Relaxed surfaces of Zn5Ta17 (P2/m)

Miller indices refer to the conventional cell with roughly a = 4.5 Å, b = 3.3 Å, c = 24.6 Å, beta = 94.1°. A slab's termination, or an adsorbate's site, needn't be the most stable one. Unless it was free, the lattice is the bulk crystal's, which may come from another functional.

A (001) slab (17 Ta and 5 Zn atoms), relaxed in PBEsol:
22
Lattice="3.3435 0 0 0 4.5204 0 0 0 37.5275" pbc="T T F"
Zn 0 2.256 7.483
Zn 1.672 4.517 7.52
Ta 1.672 2.256 9.589
Ta 0 4.517 9.652
Ta 0 2.257 11.896
Ta 1.672 4.517 11.895
Ta 0 4.518 14.217
Ta 1.672 2.257 14.256
Ta 0 2.258 16.55
Ta 1.672 4.518 16.555
Zn 0 0 18.764
Ta 1.672 2.26 18.764
Ta 1.672 0.002 20.973
Ta 0 2.263 20.977
Ta 0 0.003 23.31
Ta 1.672 2.263 23.272
Ta 1.672 0.003 25.633
Ta 0 2.263 25.632
Ta 0 0.004 27.875
Ta 1.672 2.264 27.938
Zn 1.672 0.004 30.007
Zn 0 2.264 30.044
